Relaxed structures from a DFT study of Ta(NtBu)(NEt2)3 adsorbed on Mo(110), with half a layer of O in threefold hollows (2×1)

They can include metastable forms and reference structures, such as a clean host or a free molecule. Learned potentials proposed many of the starting structures, and made any amorphous part.

A slab (C16H39Mo104N4O13Ta), relaxed in r2SCAN+rVV10 with the first 52 atoms held:
177
Lattice="13.7045 0 0 -5.4097 13.2607 0 0 0 32" pbc="T T F"
Mo 2.164 0.51 5
Mo 9.016 0.51 5
Mo -0.361 1.53 5
Mo 6.492 1.53 5
Mo 3.967 2.55 5
Mo 10.819 2.55 5
Mo 1.443 3.57 5
Mo 8.295 3.57 5
Mo -1.082 4.59 5
Mo 5.77 4.59 5
Mo 3.246 5.61 5
Mo 10.098 5.61 5
Mo 0.721 6.63 5
Mo 7.574 6.63 5
Mo -1.803 7.65 5
Mo 5.049 7.65 5
Mo 2.525 8.671 5
Mo 9.377 8.671 5
Mo 0 9.691 5
Mo 6.852 9.691 5
Mo -2.525 10.711 5
Mo 4.328 10.711 5
Mo 1.803 11.731 5
Mo 8.655 11.731 5
Mo -0.721 12.751 5
Mo 6.131 12.751 5
Mo 0 0 7.223
Mo 6.852 0 7.223
Mo 4.328 1.02 7.223
Mo 11.18 1.02 7.223
Mo 1.803 2.04 7.223
Mo 8.655 2.04 7.223
Mo -0.721 3.06 7.223
Mo 6.131 3.06 7.223
Mo 3.606 4.08 7.223
Mo 10.459 4.08 7.223
Mo 1.082 5.1 7.223
Mo 7.934 5.1 7.223
Mo -1.443 6.12 7.223
Mo 5.41 6.12 7.223
Mo 2.885 7.14 7.223
Mo 9.737 7.14 7.223
Mo 0.361 8.161 7.223
Mo 7.213 8.161 7.223
Mo -2.164 9.181 7.223
Mo 4.688 9.181 7.223
Mo 2.164 10.201 7.223
Mo 9.016 10.201 7.223
Mo -0.361 11.221 7.223
Mo 6.492 11.221 7.223
Mo -2.885 12.241 7.223
Mo 3.967 12.241 7.223
Mo 2.193 0.517 9.417
Mo -0.333 1.528 9.414
Mo 8.34 3.582 9.449
Mo 5.796 4.599 9.431
Mo 3.264 5.614 9.425
Mo 9.4 8.68 9.423
Mo 6.876 9.689 9.425
Mo 4.351 10.709 9.42
Mo 1.825 11.735 9.421
Mo -0.699 12.765 9.417
Mo 9.036 0.513 9.485
Mo 6.514 1.539 9.484
Mo 3.979 2.559 9.483
Mo 10.836 2.562 9.454
Mo 1.451 3.57 9.478
Mo -1.09 4.577 9.527
Mo 10.135 5.615 9.509
Mo 0.71 6.616 9.459
Mo 7.595 6.627 9.488
Mo -1.782 7.639 9.452
Mo 5.062 7.647 9.479
Mo 2.528 8.666 9.475
Mo 0.005 9.684 9.473
Mo -2.514 10.713 9.471
Mo 8.671 11.728 9.475
Mo 6.143 12.748 9.469
Mo 0.143 0.011 11.598
Mo 11.325 1.009 11.611
Mo 8.771 2.045 11.647
Mo 6.267 3.104 11.619
Mo 3.723 4.117 11.629
Mo 1.211 5.151 11.634
Mo 9.883 7.178 11.614
Mo 7.342 8.198 11.625
Mo 4.822 9.199 11.627
Mo 2.306 10.226 11.617
Mo -0.227 11.291 11.606
Mo -2.747 12.287 11.621
Mo 6.804 0.009 11.683
Mo 4.29 1.041 11.687
Mo 1.767 2.046 11.678
Mo -0.758 3.09 11.669
Mo 7.933 5.115 11.699
Mo 5.378 6.122 11.684
Mo 2.854 7.151 11.675
Mo 0.32 8.194 11.673
Mo -2.188 9.225 11.672
Mo 8.978 10.214 11.689
Mo 6.456 11.212 11.68
Mo 3.921 12.223 11.675
Mo 10.411 3.97 11.852
Mo -1.383 6.272 11.901
O 8.457 0.397 12.819
O 5.945 1.494 12.81
O 3.42 2.508 12.809
O 0.88 3.46 12.796
O 7.018 6.579 12.8
O 4.504 7.585 12.81
O 1.971 8.605 12.805
O -0.501 9.703 12.788
O -3.078 10.696 12.807
O 8.102 11.683 12.806
O 5.554 12.639 12.805
O -1.643 4.442 13.007
O 9.584 5.601 12.95
H 12.261 1.532 13.488
H 1.296 6.038 13.71
H 7.965 2.425 13.923
H -2.043 8.846 13.851
N 9.929 3.207 14.216
N -1.59 6.801 14.205
H 10.268 7.823 14.226
H 8.049 4.15 14.254
H 9.927 1.095 14.421
C 11.974 1.716 14.547
C 8.477 3.185 14.534
H 8.189 6.227 14.479
C -2.39 8.023 14.484
H 0.15 7.954 14.567
H 0.337 4.903 14.698
C 0.758 5.903 14.669
C 10.506 1.955 14.776
H 12.589 2.557 14.856
Ta 10.905 5.064 14.877
C -0.269 6.988 14.877
H 12.286 0.807 15.064
H 6.871 8.011 15.334
H 1.542 5.984 15.426
H 8.556 8.517 15.423
C 8.212 6.366 15.551
C 7.825 7.815 15.829
H 10.371 1.992 15.862
C -2.312 8.609 15.893
C 8.099 2.871 15.977
H 7.428 5.712 15.959
H -0.454 7.06 15.951
H -1.37 9.135 16.048
H -3.116 9.338 16.01
H 7.053 3.145 16.133
N 9.517 5.914 16.054
H 8.2 1.81 16.204
H 0.735 3.45 16.222
N -1.761 4.488 16.206
H 8.714 3.446 16.668
H -2.422 7.849 16.663
H -0.281 2.101 16.752
H 7.699 8.033 16.891
C 0.109 3.078 17.034
C -1.024 4.06 17.375
H 0.398 5.705 17.451
C 9.634 6.183 17.494
H 9.595 7.267 17.652
H 10.621 5.859 17.809
H 11.23 2.518 17.855
H 0.742 2.94 17.914
C -0.392 5.278 18.069
H 7.566 5.865 18.132
C 11.722 3.358 18.349
H -1.13 6.056 18.269
H 8.612 4.465 18.381
C 8.577 5.554 18.396
H 10.954 4.037 18.717
H 0.052 4.975 19.02
H 12.277 2.971 19.207
H 8.76 5.877 19.423

A slab (C16H39Mo104N4O13Ta), relaxed in r2SCAN+rVV10 with the first 52 atoms held:
177
Lattice="13.7045 0 0 -5.4097 13.2607 0 0 0 32" pbc="T T F"
Mo 2.164 0.51 5
Mo 9.016 0.51 5
Mo -0.361 1.53 5
Mo 6.492 1.53 5
Mo 3.967 2.55 5
Mo 10.819 2.55 5
Mo 1.443 3.57 5
Mo 8.295 3.57 5
Mo -1.082 4.59 5
Mo 5.77 4.59 5
Mo 3.246 5.61 5
Mo 10.098 5.61 5
Mo 0.721 6.63 5
Mo 7.574 6.63 5
Mo -1.803 7.65 5
Mo 5.049 7.65 5
Mo 2.525 8.671 5
Mo 9.377 8.671 5
Mo 0 9.691 5
Mo 6.852 9.691 5
Mo -2.525 10.711 5
Mo 4.328 10.711 5
Mo 1.803 11.731 5
Mo 8.655 11.731 5
Mo -0.721 12.751 5
Mo 6.131 12.751 5
Mo 0 0 7.223
Mo 6.852 0 7.223
Mo 4.328 1.02 7.223
Mo 11.18 1.02 7.223
Mo 1.803 2.04 7.223
Mo 8.655 2.04 7.223
Mo -0.721 3.06 7.223
Mo 6.131 3.06 7.223
Mo 3.606 4.08 7.223
Mo 10.459 4.08 7.223
Mo 1.082 5.1 7.223
Mo 7.934 5.1 7.223
Mo -1.443 6.12 7.223
Mo 5.41 6.12 7.223
Mo 2.885 7.14 7.223
Mo 9.737 7.14 7.223
Mo 0.361 8.161 7.223
Mo 7.213 8.161 7.223
Mo -2.164 9.181 7.223
Mo 4.688 9.181 7.223
Mo 2.164 10.201 7.223
Mo 9.016 10.201 7.223
Mo -0.361 11.221 7.223
Mo 6.492 11.221 7.223
Mo -2.885 12.241 7.223
Mo 3.967 12.241 7.223
Mo 2.188 0.514 9.431
Mo -0.337 1.536 9.432
Mo 10.844 2.556 9.431
Mo 8.321 3.576 9.432
Mo 5.8 4.589 9.424
Mo 3.269 5.614 9.429
Mo 0.742 6.636 9.429
Mo -1.782 7.656 9.43
Mo 9.4 8.676 9.43
Mo 6.868 9.692 9.439
Mo 4.351 10.711 9.438
Mo 1.828 11.734 9.432
Mo -0.698 12.757 9.432
Mo 9.029 0.51 9.482
Mo 6.506 1.528 9.486
Mo 3.981 2.55 9.482
Mo 1.456 3.572 9.484
Mo -1.067 4.593 9.487
Mo 10.111 5.612 9.486
Mo 7.588 6.63 9.482
Mo 5.059 7.644 9.483
Mo 2.543 8.671 9.489
Mo 0.013 9.693 9.483
Mo -2.513 10.711 9.485
Mo 8.665 11.73 9.484
Mo 6.143 12.75 9.483
Mo 0.14 0.031 11.632
Mo 11.318 1.06 11.631
Mo 8.792 2.076 11.632
Mo 6.268 3.087 11.633
Mo 3.748 4.096 11.616
Mo 1.214 5.128 11.635
Mo -1.307 6.152 11.638
Mo 9.872 7.171 11.637
Mo 7.35 8.185 11.623
Mo 2.303 10.233 11.635
Mo -0.229 11.252 11.629
Mo -2.752 12.267 11.637
Mo 6.817 0.006 11.7
Mo 4.294 1.022 11.698
Mo 1.768 2.043 11.696
Mo -0.755 3.07 11.697
Mo 10.426 4.091 11.701
Mo 7.901 5.108 11.697
Mo 5.377 6.121 11.678
Mo 2.849 7.138 11.692
Mo 0.323 8.17 11.685
Mo -2.201 9.188 11.695
Mo 4.81 9.235 11.689
Mo 8.98 10.205 11.699
Mo 6.463 11.236 11.69
Mo 3.935 12.258 11.69
O 8.476 0.473 12.812
O 5.953 1.479 12.817
O 3.424 2.492 12.813
O 0.905 3.508 12.815
O -1.617 4.541 12.823
O 9.559 5.562 12.818
O 7.027 6.58 12.812
O 4.491 7.543 12.809
O 1.967 8.617 12.818
O -0.542 9.644 12.812
O -3.065 10.656 12.82
O 8.116 11.679 12.814
O 5.597 12.709 12.811
H 4.971 9.917 13.743
H 2.308 6.023 14.004
H 3.929 11.977 14.472
H 3.976 4.552 14.591
H 1.461 11.553 14.575
H 5.222 5.82 14.67
H 1.212 7.151 14.759
H 0.219 4.964 14.943
H -1.706 8.403 14.872
C 4.932 9.72 14.889
C 1.89 6.328 15.007
H 5.039 8.632 14.959
H 0.598 9.173 14.951
H 7.064 9.987 15.012
H 6.166 11.491 15.198
C 4.644 5.106 15.26
H 1.929 13.072 15.35
N 3.658 10.124 15.383
C 6.161 10.428 15.441
C 3.465 11.569 15.381
C 2.009 11.986 15.42
H 1.677 4.239 15.6
C 1.091 5.159 15.569
H 5.334 4.378 15.693
C -1.168 8.291 15.816
H -0.4 10.303 15.803
N 2.941 6.833 15.861
H -0.82 7.259 15.896
C -0.009 9.279 15.863
H 4.003 12.039 16.218
H 1.521 11.658 16.339
C 3.87 5.823 16.361
H 6.197 10.314 16.527
H 0.753 5.394 16.581
H -1.881 8.471 16.622
Ta 2.737 8.707 16.556
H 3.333 5.084 16.97
H 4.57 6.328 17.026
N 0.875 9.136 17.023
H -1.082 10.967 17.854
N 3.583 8.701 18.116
H 6.248 8.56 18.176
C 0.236 9.293 18.325
H -0.574 8.56 18.432
H 0.489 11.435 18.518
C -0.31 10.693 18.575
H 5.143 10.833 18.588
H 5.604 7.123 18.984
C 5.752 8.2 19.079
H 0.985 9.048 19.078
C 4.407 8.91 19.272
C 4.635 10.415 19.46
H -0.755 10.748 19.57
H 3.678 10.927 19.574
H 6.411 8.382 19.932
H 5.245 10.612 20.345
H 3.49 7.278 20.362
C 3.701 8.338 20.507
H 2.756 8.857 20.679
H 4.324 8.454 21.397

A slab (C16H39Mo104N4O13Ta), relaxed in rev-vdW-DF2 with the first 52 atoms held:
177
Lattice="13.7223 0 0 -5.4167 13.278 0 0 0 32.0416" pbc="T T F"
Mo 2.167 0.511 5.007
Mo 9.028 0.511 5.007
Mo -0.361 1.532 5.007
Mo 6.5 1.532 5.007
Mo 3.972 2.553 5.007
Mo 10.833 2.553 5.007
Mo 1.445 3.575 5.007
Mo 8.306 3.575 5.007
Mo -1.083 4.596 5.007
Mo 5.778 4.596 5.007
Mo 3.25 5.617 5.007
Mo 10.111 5.617 5.007
Mo 0.722 6.639 5.007
Mo 7.584 6.639 5.007
Mo -1.805 7.66 5.007
Mo 5.056 7.66 5.007
Mo 2.528 8.682 5.007
Mo 9.389 8.682 5.007
Mo 0 9.704 5.007
Mo 6.861 9.704 5.007
Mo -2.528 10.725 5.007
Mo 4.334 10.725 5.007
Mo 1.805 11.746 5.007
Mo 8.666 11.746 5.007
Mo -0.722 12.768 5.007
Mo 6.139 12.768 5.007
Mo 0 0 7.232
Mo 6.861 0 7.232
Mo 4.334 1.021 7.232
Mo 11.195 1.021 7.232
Mo 1.805 2.043 7.232
Mo 8.666 2.043 7.232
Mo -0.722 3.064 7.232
Mo 6.139 3.064 7.232
Mo 3.611 4.085 7.232
Mo 10.473 4.085 7.232
Mo 1.083 5.107 7.232
Mo 7.944 5.107 7.232
Mo -1.445 6.128 7.232
Mo 5.417 6.128 7.232
Mo 2.889 7.149 7.232
Mo 9.75 7.149 7.232
Mo 0.361 8.172 7.232
Mo 7.222 8.172 7.232
Mo -2.167 9.193 7.232
Mo 4.694 9.193 7.232
Mo 2.167 10.214 7.232
Mo 9.028 10.214 7.232
Mo -0.362 11.236 7.232
Mo 6.5 11.236 7.232
Mo -2.889 12.257 7.232
Mo 3.972 12.257 7.232
Mo 2.197 0.518 9.429
Mo -0.331 1.531 9.427
Mo 5.807 4.606 9.443
Mo 3.271 5.62 9.437
Mo 9.415 8.691 9.434
Mo 6.888 9.701 9.437
Mo 4.359 10.722 9.431
Mo 1.83 11.751 9.432
Mo -0.699 12.783 9.428
Mo 9.049 0.513 9.495
Mo 6.524 1.542 9.495
Mo 3.985 2.564 9.496
Mo 10.855 2.566 9.467
Mo 1.453 3.577 9.491
Mo 8.354 3.587 9.46
Mo -1.092 4.587 9.542
Mo 10.149 5.617 9.524
Mo 0.712 6.625 9.47
Mo 7.607 6.636 9.501
Mo -1.783 7.647 9.465
Mo 5.071 7.658 9.493
Mo 2.533 8.678 9.486
Mo 0.005 9.699 9.484
Mo -2.516 10.727 9.484
Mo 8.683 11.743 9.487
Mo 6.153 12.765 9.482
Mo 0.153 0.007 11.616
Mo 11.348 1.007 11.626
Mo 6.282 3.108 11.632
Mo 3.738 4.119 11.645
Mo 1.216 5.158 11.647
Mo 9.907 7.182 11.631
Mo 7.362 8.205 11.641
Mo 4.839 9.208 11.643
Mo 2.318 10.236 11.631
Mo -0.218 11.304 11.621
Mo -2.744 12.302 11.637
Mo 6.823 0.012 11.693
Mo 4.306 1.044 11.698
Mo 8.794 2.042 11.654
Mo 1.778 2.052 11.69
Mo -0.752 3.101 11.682
Mo 7.955 5.124 11.714
Mo 5.398 6.132 11.697
Mo 2.868 7.163 11.684
Mo 0.329 8.206 11.685
Mo -2.18 9.241 11.683
Mo 9.001 10.229 11.7
Mo 6.476 11.228 11.69
Mo 3.937 12.239 11.684
Mo 10.437 3.979 11.873
Mo -1.379 6.282 11.938
O 8.469 0.39 12.839
O 5.951 1.491 12.833
O 3.424 2.506 12.834
O 0.885 3.465 12.82
O 7.032 6.583 12.83
O 4.51 7.589 12.836
O 1.975 8.613 12.829
O -0.499 9.713 12.813
O -3.08 10.707 12.833
O 8.113 11.691 12.834
O 5.562 12.648 12.828
O -1.636 4.443 13.04
O 9.598 5.602 12.976
H 12.257 1.511 13.544
H 1.304 6.065 13.733
H 7.977 2.434 13.906
H -2.058 8.854 13.868
N 9.942 3.201 14.279
H 8.06 4.162 14.271
N -1.584 6.811 14.25
H 10.273 7.82 14.264
H 9.915 1.078 14.466
H 8.214 6.232 14.546
C -2.397 8.032 14.522
C 11.974 1.688 14.612
C 8.478 3.185 14.553
H 0.155 7.987 14.611
C 0.781 5.933 14.71
C 10.503 1.936 14.836
H 0.369 4.92 14.753
H 12.595 2.531 14.928
Ta 10.936 5.056 14.932
C -0.26 7.009 14.923
H 12.283 0.767 15.129
H 6.875 8.003 15.446
H 1.582 6.031 15.46
H 8.569 8.524 15.521
C 8.236 6.357 15.629
H 10.354 1.966 15.93
C 7.844 7.806 15.93
C -2.321 8.646 15.924
C 8.041 2.845 15.978
H 7.447 5.692 16.031
H -0.445 7.08 16.005
H -3.117 9.4 16.013
H 6.976 3.096 16.088
N 9.547 5.896 16.129
H -1.365 9.163 16.08
H 8.152 1.774 16.199
H 0.822 3.508 16.238
N -1.725 4.476 16.255
H -0.158 2.108 16.737
H 8.615 3.425 16.711
H -2.458 7.903 16.716
C 0.203 3.096 17.045
H 7.727 8.011 17.004
C -0.964 4.039 17.414
H 0.407 5.742 17.525
C 9.673 6.144 17.577
H 9.624 7.233 17.756
H 11.357 2.426 17.863
H 0.844 2.954 17.928
H 10.673 5.823 17.881
C -0.364 5.261 18.142
H 7.602 5.77 18.222
C 11.821 3.281 18.376
H -1.132 6.01 18.382
H 8.696 4.387 18.461
C 8.63 5.483 18.483
H 11.022 3.93 18.757
H 0.107 4.941 19.083
H 12.392 2.897 19.235
H 8.809 5.808 19.519

A slab (C16H39Mo104N4O13Ta), relaxed in vdW-DF2 with the first 52 atoms held:
177
Lattice="14.0718 0 0 -5.5546 13.6161 0 0 0 32.8576" pbc="T T F"
Mo 2.222 0.524 5.134
Mo 9.258 0.524 5.134
Mo -0.371 1.571 5.134
Mo 6.666 1.571 5.134
Mo 4.073 2.618 5.134
Mo 11.109 2.618 5.134
Mo 1.482 3.666 5.134
Mo 8.517 3.666 5.134
Mo -1.111 4.713 5.134
Mo 5.925 4.713 5.134
Mo 3.333 5.76 5.134
Mo 10.369 5.76 5.134
Mo 0.74 6.808 5.134
Mo 7.777 6.808 5.134
Mo -1.851 7.855 5.134
Mo 5.184 7.855 5.134
Mo 2.593 8.903 5.134
Mo 9.628 8.903 5.134
Mo 0 9.951 5.134
Mo 7.036 9.951 5.134
Mo -2.593 10.998 5.134
Mo 4.444 10.998 5.134
Mo 1.851 12.045 5.134
Mo 8.887 12.045 5.134
Mo -0.74 13.093 5.134
Mo 6.295 13.093 5.134
Mo 0 0 7.417
Mo 7.036 0 7.417
Mo 4.444 1.047 7.417
Mo 11.48 1.047 7.417
Mo 1.851 2.095 7.417
Mo 8.887 2.095 7.417
Mo -0.74 3.142 7.417
Mo 6.295 3.142 7.417
Mo 3.703 4.189 7.417
Mo 10.739 4.189 7.417
Mo 1.111 5.237 7.417
Mo 8.147 5.237 7.417
Mo -1.482 6.284 7.417
Mo 5.555 6.284 7.417
Mo 2.962 7.331 7.417
Mo 9.998 7.331 7.417
Mo 0.371 8.38 7.417
Mo 7.406 8.38 7.417
Mo -2.222 9.427 7.417
Mo 4.814 9.427 7.417
Mo 2.222 10.474 7.417
Mo 9.258 10.474 7.417
Mo -0.371 11.522 7.417
Mo 6.666 11.522 7.417
Mo -2.962 12.569 7.417
Mo 4.073 12.569 7.417
Mo 2.252 0.531 9.675
Mo 9.274 0.524 9.733
Mo -0.334 1.568 9.671
Mo 6.684 1.58 9.738
Mo 4.082 2.625 9.743
Mo 11.14 2.62 9.685
Mo 1.488 3.665 9.734
Mo 8.559 3.674 9.687
Mo 5.951 4.724 9.685
Mo 3.358 5.766 9.675
Mo 0.722 6.791 9.717
Mo 7.794 6.807 9.745
Mo -1.827 7.836 9.707
Mo 5.198 7.852 9.735
Mo 2.595 8.899 9.73
Mo 9.652 8.906 9.681
Mo 0.002 9.945 9.727
Mo 7.064 9.951 9.678
Mo -2.583 10.998 9.726
Mo 4.468 10.996 9.675
Mo 8.902 12.04 9.735
Mo 1.877 12.051 9.676
Mo -0.715 13.107 9.673
Mo 6.307 13.089 9.727
Mo -1.118 4.694 9.795
Mo 10.401 5.749 9.761
Mo 0.159 0.031 11.927
Mo 11.641 1.069 11.918
Mo 9.053 2.134 11.931
Mo 6.464 3.204 11.936
Mo 3.836 4.242 11.946
Mo 1.265 5.29 11.926
Mo 10.195 7.359 11.927
Mo 7.548 8.429 11.947
Mo 4.973 9.459 11.938
Mo 2.374 10.518 11.935
Mo -0.212 11.604 11.925
Mo -2.812 12.633 11.938
Mo 6.983 0.021 11.999
Mo 4.392 1.069 12.008
Mo 1.798 2.1 12.002
Mo -0.807 3.184 12.006
Mo 8.132 5.249 12.018
Mo 5.511 6.284 12.005
Mo 2.919 7.342 11.982
Mo 0.304 8.4 11.997
Mo -2.259 9.481 11.977
Mo 9.2 10.479 12.009
Mo 6.614 11.512 11.995
Mo 4.014 12.556 11.99
Mo 10.71 4.157 12.068
Mo -1.428 6.484 12.36
O 8.692 0.449 13.124
O 6.104 1.55 13.13
O 3.51 2.592 13.134
O 0.892 3.57 13.123
O 7.217 6.768 13.133
O 4.614 7.796 13.132
O 2.011 8.842 13.119
O -0.533 9.976 13.112
O -3.167 10.985 13.126
O 8.314 12.002 13.131
O 5.705 13.001 13.114
O 9.822 5.694 13.268
O -1.75 4.524 13.396
H 12.288 1.546 14.154
H 1.28 6.163 14.184
H -2.068 9.016 14.331
H 8.282 2.393 14.544
N -1.616 6.954 14.699
H 10.616 8.012 14.739
H 8.28 4.126 14.837
H 8.494 6.279 15.004
C -2.413 8.217 14.985
N 10.161 3.205 15.119
H 0.153 8.107 15.066
H 10.071 1.089 15.205
C 12.154 1.619 15.241
C 8.669 3.177 15.205
H 0.378 5.048 15.222
C 0.784 6.053 15.159
C -0.265 7.142 15.377
Ta 11.216 5.069 15.458
C 10.697 1.897 15.601
H 12.823 2.404 15.575
H 12.473 0.659 15.655
H 7.146 8.11 15.785
H 1.58 6.162 15.901
H 8.83 8.636 15.853
C 8.505 6.469 16.07
C 8.104 7.945 16.286
H -0.447 7.211 16.449
C -2.328 8.831 16.403
H 7.723 5.835 16.509
H -1.382 9.354 16.549
H -3.127 9.57 16.5
C 8.07 2.898 16.601
H 6.987 3.043 16.556
N 9.835 6.038 16.61
H 10.606 1.854 16.696
H 0.84 3.638 16.772
N -1.728 4.578 16.78
H 8.253 1.87 16.918
H -2.445 8.095 17.194
H -0.123 2.247 17.287
H 8.482 3.571 17.349
H 7.976 8.201 17.339
C 0.237 3.231 17.584
C -0.94 4.181 17.956
H 0.409 5.915 18.019
C 9.963 6.359 18.064
H 9.85 7.44 18.2
H 10.975 6.111 18.367
H 11.742 2.572 18.483
H 0.884 3.099 18.455
C -0.34 5.439 18.652
H 7.929 5.863 18.755
H -1.112 6.174 18.886
C 12.203 3.439 18.959
H 9.114 4.575 19.017
C 8.969 5.656 19.012
H 11.409 4.094 19.322
H 0.146 5.147 19.586
H 12.781 3.093 19.82
H 9.137 6.022 20.029

The free adsorbate (C16H39N4Ta), relaxed in rev-vdW-DF2:
60
C16H39N4Ta
Ta -0.059 0.09 -0.136
C 1.342 -1.354 3.33
C 2.073 -1.008 2.02
C 3.11 0.099 2.284
C 2.782 -2.266 1.487
N 1.117 -0.542 1.052
H 0.837 -0.464 3.734
H 2.049 -1.726 4.088
H 0.583 -2.128 3.148
H 3.85 -0.223 3.033
H 2.609 1.006 2.653
H 3.641 0.354 1.355
H 3.312 -2.044 0.55
H 2.05 -3.063 1.289
H 3.515 -2.641 2.219
C -2.379 0.249 3.145
C -1.575 1.252 2.315
N -1.554 0.959 0.882
C -2.841 1.113 0.198
C -3.401 2.538 0.207
H -1.985 -0.768 2.997
H -3.444 0.248 2.873
H -2.311 0.495 4.215
H -0.533 1.26 2.665
H -1.967 2.273 2.49
H -3.597 0.418 0.615
H -2.712 0.796 -0.854
H -3.668 2.863 1.222
H -4.312 2.59 -0.407
H -2.668 3.252 -0.195
C 0.171 3.851 -1.119
C -0.004 2.52 -1.852
N 0.838 1.44 -1.337
C 2.262 1.628 -1.615
C 2.984 0.311 -1.875
H -0.496 4.621 -1.536
H 1.204 4.217 -1.205
H -0.061 3.726 -0.05
H 0.201 2.661 -2.934
H -1.065 2.217 -1.787
H 2.363 2.274 -2.508
H 2.766 2.166 -0.787
H 2.55 -0.203 -2.746
H 4.054 0.486 -2.067
H 2.894 -0.356 -1.007
C 0.733 -3.445 -1.798
C -0.424 -2.892 -0.963
N -0.706 -1.477 -1.211
C -1.351 -1.192 -2.494
C -2.788 -1.708 -2.611
H 0.528 -3.385 -2.877
H 0.913 -4.503 -1.554
H 1.654 -2.88 -1.592
H -0.185 -3.001 0.105
H -1.331 -3.5 -1.141
H -1.354 -0.095 -2.645
H -0.747 -1.589 -3.334
H -3.231 -1.394 -3.567
H -2.828 -2.806 -2.573
H -3.41 -1.32 -1.791

The free adsorbate (C16H39N4Ta), relaxed in vdW-DF2:
60
C16H39N4Ta
Ta -0.076 0.089 -0.119
C 1.376 -1.329 3.395
C 2.091 -1.011 2.054
C 3.155 0.098 2.281
C 2.783 -2.297 1.521
N 1.112 -0.546 1.086
H 0.892 -0.434 3.791
H 2.089 -1.695 4.14
H 0.609 -2.093 3.243
H 3.899 -0.22 3.018
H 2.675 1.011 2.641
H 3.67 0.328 1.345
H 3.288 -2.095 0.575
H 2.044 -3.084 1.354
H 3.523 -2.664 2.238
C -2.4 0.139 3.164
C -1.648 1.222 2.36
N -1.611 0.97 0.899
C -2.906 1.176 0.203
C -3.408 2.636 0.191
H -1.937 -0.838 3.006
H -3.451 0.073 2.875
H -2.364 0.37 4.233
H -0.617 1.276 2.711
H -2.098 2.202 2.562
H -3.684 0.529 0.634
H -2.792 0.844 -0.836
H -3.643 2.991 1.196
H -4.321 2.709 -0.407
H -2.658 3.303 -0.238
C 0.177 3.908 -1.171
C 0.031 2.556 -1.902
N 0.848 1.464 -1.324
C 2.306 1.631 -1.558
C 2.997 0.319 -1.971
H -0.461 4.667 -1.634
H 1.208 4.265 -1.21
H -0.109 3.803 -0.122
H 0.291 2.683 -2.964
H -1.025 2.26 -1.885
H 2.45 2.368 -2.358
H 2.8 2.036 -0.666
H 2.557 -0.075 -2.891
H 4.064 0.49 -2.139
H 2.893 -0.438 -1.191
C 0.801 -3.451 -1.797
C -0.403 -2.928 -0.984
N -0.718 -1.5 -1.23
C -1.396 -1.237 -2.523
C -2.858 -1.733 -2.59
H 0.628 -3.374 -2.873
H 0.986 -4.503 -1.565
H 1.7 -2.88 -1.553
H -0.193 -3.043 0.08
H -1.282 -3.55 -1.198
H -1.385 -0.155 -2.705
H -0.825 -1.678 -3.353
H -3.305 -1.456 -3.549
H -2.919 -2.818 -2.498
H -3.453 -1.291 -1.788
